Relaxed crystal structures

Al2SbP (I-42d), relaxed in HSEsol:
{"group": "I-42d", "cell": {"a": 5.791, "c": 11.489}, "sites": [["Al", "8d", 0.2874, 0.25, 0.125], ["Sb", "4a", 0, 0, 0], ["P", "4b", 0, 0, 0.5]]}

Al31BSb16P16 (C2), relaxed in HSEsol:
{"group": "C2", "cell": {"a": 25.566, "b": 11.528, "c": 11.517, "beta": 116.65}, "sites": [["Al", "2a", 0, 0, 0], ["Al", "2a", 0, 0.4989, 0], ["Al", "2b", 0, 0.4997, 0.5], ["Al", "4c", 0.0002, 0.7167, 0.7458], ["Al", "4c", 0.0007, 0.2063, 0.7445], ["Al", "4c", 0.1214, 0.9794, 0.3974], ["Al", "4c", 0.1217, 0.2241, 0.6045], ["Al", "4c", 0.1229, 0.7347, 0.6037], ["Al", "4c", 0.1231, 0.9807, 0.888], ["Al", "4c", 0.125, 0.2298, 0.1074], ["Al", "4c", 0.1248, 0.4791, 0.3946], ["Al", "4c", 0.1253, 0.4815, 0.894], ["Al", "4c", 0.1251, 0.7306, 0.1059], ["Al", "4c", 0.2496, 0.2488, 0.5007], ["Al", "4c", 0.25, 0.4616, 0.7489], ["Al", "4c", 0.2499, 0.7503, 0.9994], ["Al", "4c", 0.2499, 0.9615, 0.7494], ["B", "2b", 0, 0.9987, 0.5], ["Sb", "4c", 0.0562, 0.8704, 0.6676], ["Sb", "4c", 0.0618, 0.3521, 0.1898], ["Sb", "4c", 0.0624, 0.8559, 0.1873], ["Sb", "4c", 0.0626, 0.3564, 0.6879], ["Sb", "4c", 0.1857, 0.1034, 0.3154], ["Sb", "4c", 0.1871, 0.6048, 0.3124], ["Sb", "4c", 0.1867, 0.6085, 0.8101], ["Sb", "4c", 0.1879, 0.1058, 0.8133], ["P", "4c", 0.0537, 0.0905, 0.4458], ["P", "4c", 0.0624, 0.6059, 0.4373], ["P", "4c", 0.0622, 0.6079, 0.9348], ["P", "4c", 0.0626, 0.1058, 0.9373], ["P", "4c", 0.1858, 0.3516, 0.5632], ["P", "4c", 0.1872, 0.3557, 0.063], ["P", "4c", 0.1866, 0.8571, 0.0596], ["P", "4c", 0.1876, 0.8551, 0.562]]}

Al32Sb16P15N (I-4), relaxed in HSEsol:
{"group": "I-4", "cell": {"a": 11.508, "c": 22.784}, "sites": [["Al", "8g", 0.0898, 0.3951, 0.6977], ["Al", "8g", 0.1056, 0.8734, 0.6877], ["Al", "8g", 0.1066, 0.8749, 0.1875], ["Al", "8g", 0.1095, 0.3735, 0.1875], ["Al", "8g", 0.1221, 0.1488, 0.5644], ["Al", "8g", 0.1244, 0.6432, 0.0625], ["Al", "8g", 0.1254, 0.6446, 0.5631], ["Al", "8g", 0.1286, 0.1428, 0.0637], ["Sb", "2a", 0, 0, 0], ["Sb", "2b", 0, 0, 0.5], ["Sb", "4f", 0, 0.5, 0.5006], ["Sb", "8g", 0, 0.2478, 0.3753], ["Sb", "8g", 0.0006, 0.7441, 0.8718], ["Sb", "8g", 0.2438, 0.2554, 0.7494], ["P", "2c", 0, 0.5, 0.25], ["P", "4e", 0, 0, 0.25], ["P", "8g", 0.0008, 0.2497, 0.1251], ["P", "8g", 0.0009, 0.259, 0.6292], ["P", "8g", 0.249, 0.2501, 0.5001], ["N", "2d", 0, 0.5, 0.75]]}

ScAl31Sb16P16 (C2), relaxed in HSEsol:
{"group": "C2", "cell": {"a": 25.749, "b": 11.597, "c": 11.612, "beta": 116.56}, "sites": [["Sc", "2a", 0, 0, 0], ["Al", "2a", 0, 0.5144, 0], ["Al", "2b", 0, 0.0143, 0.5], ["Al", "2b", 0, 0.5123, 0.5], ["Al", "4c", 0.0002, 0.3031, 0.2516], ["Al", "4c", 0.0008, 0.799, 0.2544], ["Al", "4c", 0.1247, 0.0331, 0.8565], ["Al", "4c", 0.1251, 0.2833, 0.1437], ["Al", "4c", 0.1251, 0.2825, 0.6448], ["Al", "4c", 0.1253, 0.5317, 0.3569], ["Al", "4c", 0.1246, 0.5336, 0.8559], ["Al", "4c", 0.1249, 0.7823, 0.6442], ["Al", "4c", 0.1271, 0.7797, 0.1481], ["Al", "4c", 0.1276, 0.0333, 0.3641], ["Al", "4c", 0.2499, 0.2643, 0], ["Al", "4c", 0.2498, 0.2638, 0.4992], ["Al", "4c", 0.2499, 0.5506, 0.2476], ["Al", "4c", 0.2499, 0.5513, 0.7501], ["Sb", "4c", 0.0624, 0.6596, 0.9383], ["Sb", "4c", 0.0627, 0.1585, 0.4384], ["Sb", "4c", 0.0626, 0.1619, 0.9353], ["Sb", "4c", 0.0629, 0.6553, 0.4397], ["Sb", "4c", 0.187, 0.4084, 0.061], ["Sb", "4c", 0.1874, 0.9077, 0.0627], ["Sb", "4c", 0.1877, 0.4072, 0.5632], ["Sb", "4c", 0.1888, 0.9068, 0.5673], ["P", "4c", 0.0625, 0.4083, 0.1874], ["P", "4c", 0.0623, 0.908, 0.6873], ["P", "4c", 0.0626, 0.4086, 0.6873], ["P", "4c", 0.0686, 0.9004, 0.2056], ["P", "4c", 0.1875, 0.158, 0.3121], ["P", "4c", 0.1875, 0.1577, 0.8132], ["P", "4c", 0.1875, 0.658, 0.8129], ["P", "4c", 0.1889, 0.655, 0.3148]]}

Al32BiSb15P16 (I-4), relaxed in HSEsol:
{"group": "I-4", "cell": {"a": 11.59, "c": 22.99}, "sites": [["Al", "8g", 0.1061, 0.125, 0.1875], ["Al", "8g", 0.1063, 0.125, 0.6876], ["Al", "8g", 0.1065, 0.6245, 0.1877], ["Al", "8g", 0.1058, 0.6251, 0.6876], ["Al", "8g", 0.1245, 0.8566, 0.5626], ["Al", "8g", 0.1249, 0.3563, 0.0625], ["Al", "8g", 0.1249, 0.3562, 0.5625], ["Al", "8g", 0.1272, 0.8536, 0.0636], ["Bi", "2a", 0, 0, 0], ["Sb", "2b", 0, 0, 0.5], ["Sb", "4f", 0, 0.5, 0], ["Sb", "8g", 0, 0.2505, 0.8747], ["Sb", "8g", 0.0001, 0.7501, 0.375], ["Sb", "8g", 0.2498, 0.75, 0.75], ["P", "2c", 0, 0.5, 0.25], ["P", "2d", 0, 0.5, 0.75], ["P", "4e", 0, 0, 0.25], ["P", "8g", 0.0001, 0.2499, 0.625], ["P", "8g", 0, 0.2508, 0.1254], ["P", "8g", 0.2491, 0.7508, 0.4999]]}

GaAl31Sb16P16 (C2), relaxed in HSEsol:
{"group": "C2", "cell": {"a": 25.722, "b": 11.579, "c": 11.576, "beta": 116.74}, "sites": [["Ga", "2a", 0, 0, 0], ["Al", "2a", 0, 0.5016, 0], ["Al", "2b", 0, 0.0016, 0.5], ["Al", "2b", 0, 0.5017, 0.5], ["Al", "4c", 0, 0.2139, 0.2497], ["Al", "4c", 0.0001, 0.7143, 0.7503], ["Al", "4c", 0.1248, 0.2325, 0.106], ["Al", "4c", 0.125, 0.233, 0.6062], ["Al", "4c", 0.125, 0.483, 0.3937], ["Al", "4c", 0.125, 0.4829, 0.8938], ["Al", "4c", 0.125, 0.733, 0.1059], ["Al", "4c", 0.125, 0.7329, 0.6062], ["Al", "4c", 0.125, 0.9832, 0.3937], ["Al", "4c", 0.1249, 0.9831, 0.8939], ["Al", "4c", 0.2499, 0.2517, 0.0001], ["Al", "4c", 0.25, 0.2518, 0.4999], ["Al", "4c", 0.25, 0.4641, 0.2499], ["Al", "4c", 0.25, 0.4641, 0.75], ["Sb", "4c", 0.0625, 0.3579, 0.1875], ["Sb", "4c", 0.0625, 0.3579, 0.6876], ["Sb", "4c", 0.0626, 0.8581, 0.1872], ["Sb", "4c", 0.0625, 0.858, 0.6876], ["Sb", "4c", 0.1874, 0.108, 0.8125], ["Sb", "4c", 0.1875, 0.6082, 0.3125], ["Sb", "4c", 0.1875, 0.108, 0.3124], ["Sb", "4c", 0.1875, 0.608, 0.8125], ["P", "4c", 0.0622, 0.1074, 0.9376], ["P", "4c", 0.0625, 0.108, 0.4375], ["P", "4c", 0.0625, 0.6081, 0.4374], ["P", "4c", 0.0625, 0.6079, 0.9375], ["P", "4c", 0.1874, 0.3578, 0.0625], ["P", "4c", 0.1875, 0.358, 0.5624], ["P", "4c", 0.1874, 0.8581, 0.5624], ["P", "4c", 0.1875, 0.858, 0.0623]]}

InAl31Sb16P16 (C2), relaxed in HSEsol:
{"group": "C2", "cell": {"a": 25.767, "b": 11.602, "c": 11.602, "beta": 116.7}, "sites": [["In", "2a", 0, 0, 0], ["Al", "2a", 0, 0.4989, 0], ["Al", "2b", 0, 0.4983, 0.5], ["Al", "2b", 0, 0.999, 0.5], ["Al", "4c", 0.0003, 0.2879, 0.2516], ["Al", "4c", 0.0003, 0.7844, 0.2525], ["Al", "4c", 0.1249, 0.2676, 0.6436], ["Al", "4c", 0.1251, 0.5171, 0.3568], ["Al", "4c", 0.1248, 0.5179, 0.8561], ["Al", "4c", 0.125, 0.7671, 0.6442], ["Al", "4c", 0.1263, 0.017, 0.3602], ["Al", "4c", 0.1257, 0.0171, 0.8555], ["Al", "4c", 0.1261, 0.2693, 0.1453], ["Al", "4c", 0.1259, 0.7656, 0.1454], ["Al", "4c", 0.25, 0.0362, 0.2499], ["Al", "4c", 0.25, 0.0364, 0.7504], ["Al", "4c", 0.2499, 0.2485, 0.4998], ["Al", "4c", 0.2499, 0.749, 0.0003], ["Sb", "4c", 0.0624, 0.643, 0.9375], ["Sb", "4c", 0.0625, 0.1425, 0.4374], ["Sb", "4c", 0.0627, 0.6412, 0.439], ["Sb", "4c", 0.0657, 0.1491, 0.9354], ["Sb", "4c", 0.1873, 0.8925, 0.0627], ["Sb", "4c", 0.1877, 0.3922, 0.5628], ["Sb", "4c", 0.1879, 0.3936, 0.0621], ["Sb", "4c", 0.1882, 0.8916, 0.5651], ["P", "4c", 0.0624, 0.8925, 0.6873], ["P", "4c", 0.0626, 0.3928, 0.1876], ["P", "4c", 0.0626, 0.3932, 0.687], ["P", "4c", 0.0658, 0.8869, 0.1982], ["P", "4c", 0.1875, 0.1423, 0.3127], ["P", "4c", 0.1877, 0.143, 0.812], ["P", "4c", 0.188, 0.6411, 0.3136], ["P", "4c", 0.1876, 0.6425, 0.8129]]}

Al32Sb16AsP15 (I-4), relaxed in HSEsol:
{"group": "I-4", "cell": {"a": 11.592, "c": 23.008}, "sites": [["Al", "8g", 0.1063, 0.1248, 0.1875], ["Al", "8g", 0.1062, 0.1249, 0.6875], ["Al", "8g", 0.1056, 0.6247, 0.6875], ["Al", "8g", 0.109, 0.6283, 0.1858], ["Al", "8g", 0.1243, 0.856, 0.5623], ["Al", "8g", 0.1249, 0.3563, 0.0624], ["Al", "8g", 0.1251, 0.3561, 0.5625], ["Al", "8g", 0.1255, 0.8571, 0.0622], ["Sb", "2a", 0, 0, 0], ["Sb", "2b", 0, 0, 0.5], ["Sb", "4f", 0, 0.5, 0.5001], ["Sb", "8g", 0, 0.7497, 0.8749], ["Sb", "8g", 0.0001, 0.7509, 0.3755], ["Sb", "8g", 0.249, 0.7492, 0.75], ["As", "2c", 0, 0.5, 0.25], ["P", "2d", 0, 0.5, 0.75], ["P", "4e", 0, 0, 0.25], ["P", "8g", 0.0001, 0.2485, 0.1243], ["P", "8g", 0.0002, 0.25, 0.625], ["P", "8g", 0.2498, 0.75, 0.5]]}

YAl31Sb16P16 (C2), relaxed in HSEsol:
{"group": "C2", "cell": {"a": 25.76, "b": 11.608, "c": 11.637, "beta": 116.42}, "sites": [["Y", "2a", 0, 0, 0], ["Al", "2a", 0, 0.5261, 0], ["Al", "2b", 0, 0.0258, 0.5], ["Al", "2b", 0, 0.5212, 0.5], ["Al", "4c", 0.0003, 0.3148, 0.2519], ["Al", "4c", 0.0016, 0.8079, 0.2587], ["Al", "4c", 0.1243, 0.5458, 0.8556], ["Al", "4c", 0.1247, 0.0447, 0.8566], ["Al", "4c", 0.1251, 0.2937, 0.6455], ["Al", "4c", 0.1253, 0.2951, 0.1439], ["Al", "4c", 0.1248, 0.7932, 0.6444], ["Al", "4c", 0.1255, 0.5421, 0.3575], ["Al", "4c", 0.1283, 0.7891, 0.1515], ["Al", "4c", 0.1292, 0.045, 0.369], ["Al", "4c", 0.25, 0.0625, 0.2498], ["Al", "4c", 0.2498, 0.2748, 0.499], ["Al", "4c", 0.2499, 0.2759, 0.9996], ["Al", "4c", 0.2498, 0.561, 0.2461], ["Sb", "4c", 0.0622, 0.6727, 0.9389], ["Sb", "4c", 0.0628, 0.1705, 0.4388], ["Sb", "4c", 0.0631, 0.6641, 0.4419], ["Sb", "4c", 0.0635, 0.1762, 0.9345], ["Sb", "4c", 0.1867, 0.4204, 0.0598], ["Sb", "4c", 0.187, 0.9191, 0.063], ["Sb", "4c", 0.1878, 0.4181, 0.5638], ["Sb", "4c", 0.1896, 0.9174, 0.5702], ["P", "4c", 0.0622, 0.9194, 0.6871], ["P", "4c", 0.0626, 0.42, 0.1873], ["P", "4c", 0.0626, 0.42, 0.6878], ["P", "4c", 0.0729, 0.905, 0.2203], ["P", "4c", 0.1877, 0.1689, 0.8134], ["P", "4c", 0.1875, 0.1696, 0.3122], ["P", "4c", 0.1876, 0.6696, 0.8133], ["P", "4c", 0.1897, 0.6642, 0.3162]]}

LuAl31Sb16P16 (C2), relaxed in HSEsol:
{"group": "C2", "cell": {"a": 25.767, "b": 11.608, "c": 11.629, "beta": 116.51}, "sites": [["Lu", "2a", 0, 0, 0], ["Al", "2a", 0, 0.518, 0], ["Al", "2b", 0, 0.0179, 0.5], ["Al", "2b", 0, 0.515, 0.5], ["Al", "4c", 0.0003, 0.3072, 0.2522], ["Al", "4c", 0.0012, 0.801, 0.2567], ["Al", "4c", 0.1244, 0.5374, 0.8557], ["Al", "4c", 0.1251, 0.0368, 0.8561], ["Al", "4c", 0.1251, 0.2861, 0.645], ["Al", "4c", 0.1255, 0.2874, 0.144], ["Al", "4c", 0.1254, 0.5347, 0.3573], ["Al", "4c", 0.1249, 0.7855, 0.6444], ["Al", "4c", 0.1278, 0.7818, 0.1497], ["Al", "4c", 0.1285, 0.0368, 0.3668], ["Al", "4c", 0.25, 0.0547, 0.2497], ["Al", "4c", 0.2498, 0.2671, 0.4991], ["Al", "4c", 0.2499, 0.268, 0.9997], ["Al", "4c", 0.2498, 0.5538, 0.2471], ["Sb", "4c", 0.0623, 0.6638, 0.9385], ["Sb", "4c", 0.0627, 0.1623, 0.4386], ["Sb", "4c", 0.0631, 0.6576, 0.4409], ["Sb", "4c", 0.064, 0.1683, 0.9341], ["Sb", "4c", 0.187, 0.4125, 0.0605], ["Sb", "4c", 0.1871, 0.9112, 0.0627], ["Sb", "4c", 0.1878, 0.4105, 0.5635], ["Sb", "4c", 0.1893, 0.9098, 0.569], ["P", "4c", 0.0623, 0.9115, 0.6872], ["P", "4c", 0.0626, 0.4119, 0.1874], ["P", "4c", 0.0626, 0.4124, 0.6872], ["P", "4c", 0.071, 0.8997, 0.2137], ["P", "4c", 0.1878, 0.1614, 0.813], ["P", "4c", 0.1875, 0.1615, 0.3122], ["P", "4c", 0.1876, 0.6616, 0.8132], ["P", "4c", 0.1893, 0.6573, 0.3157]]}
